Relaxed structures: P42/mnm MgF2(100) on F-43m GaP(110)

3 cells of MgF2(100) on 2 of GaP(110), with [01-1] along [001]; the film is strained by +3.7% and −3.2% in the plane and +0.5% along its normal. The learned potential PET-MAD placed the film on the substrate, for up to three pairs of terminations. DFT then relaxed up to 6 Å on each side of the interface, with the rest of the substrate held and the rest of the film rigid, and the same atoms of each slab alone.

The strained slab of P42/mnm MgF2(100) alone (48 F and 24 Mg atoms), relaxed in r2SCAN+rVV10:
72
Lattice="0 5.4344 0 -7.6854 0 0 0 0 32" pbc="T T F"
F -6.987 0.119 6.937
F -1.864 1.931 6.937
F -4.426 3.742 6.937
Mg -0.222 1.536 7.859
Mg -2.783 3.348 7.859
Mg -5.345 5.159 7.859
F -6.013 1.498 8.699
F -0.889 3.309 8.698
F -3.451 5.121 8.699
F -0.921 0.547 9.366
F -3.483 2.359 9.366
F -6.045 4.17 9.366
Mg -2.743 0.689 10.213
Mg -5.304 2.5 10.213
Mg -0.181 4.311 10.213
F -4.549 0.852 11.09
F -7.111 2.663 11.09
F -1.987 4.474 11.09
F -1.986 1.76 11.662
F -4.548 3.572 11.662
F -7.109 5.383 11.662
Mg -0.185 1.591 12.543
Mg -2.746 3.402 12.543
Mg -5.308 5.214 12.543
F -6.08 1.401 13.437
F -0.957 3.212 13.437
F -3.519 5.023 13.437
F -0.958 0.493 13.952
F -3.52 2.305 13.952
F -6.082 4.116 13.952
Mg -2.747 0.685 14.848
Mg -5.308 2.496 14.848
Mg -0.185 4.308 14.848
F -4.535 0.876 15.742
F -7.097 2.687 15.742
F -1.973 4.498 15.742
F -1.975 1.781 16.259
F -4.536 3.592 16.259
F -7.098 5.404 16.259
Mg -0.185 1.591 17.153
Mg -2.746 3.402 17.153
Mg -5.308 5.214 17.153
F -6.08 1.401 18.046
F -0.957 3.212 18.046
F -3.519 5.023 18.046
F -0.958 0.493 18.562
F -3.52 2.305 18.562
F -6.082 4.116 18.562
Mg -2.747 0.685 19.457
Mg -5.308 2.496 19.457
Mg -0.185 4.308 19.457
F -4.549 0.853 20.336
F -7.11 2.664 20.336
F -1.987 4.476 20.336
F -1.989 1.755 20.908
F -4.551 3.566 20.908
F -7.113 5.378 20.908
Mg -0.183 1.591 21.78
Mg -2.745 3.403 21.78
Mg -5.307 5.214 21.78
F -6.045 1.451 22.634
F -0.921 3.263 22.634
F -3.483 5.074 22.634
F -0.89 0.591 23.302
F -3.452 2.402 23.302
F -6.013 4.214 23.302
Mg -2.782 0.63 24.14
Mg -5.344 2.442 24.14
Mg -0.221 4.253 24.14
F -4.416 1.035 25.08
F -6.978 2.847 25.08
F -1.855 4.658 25.08
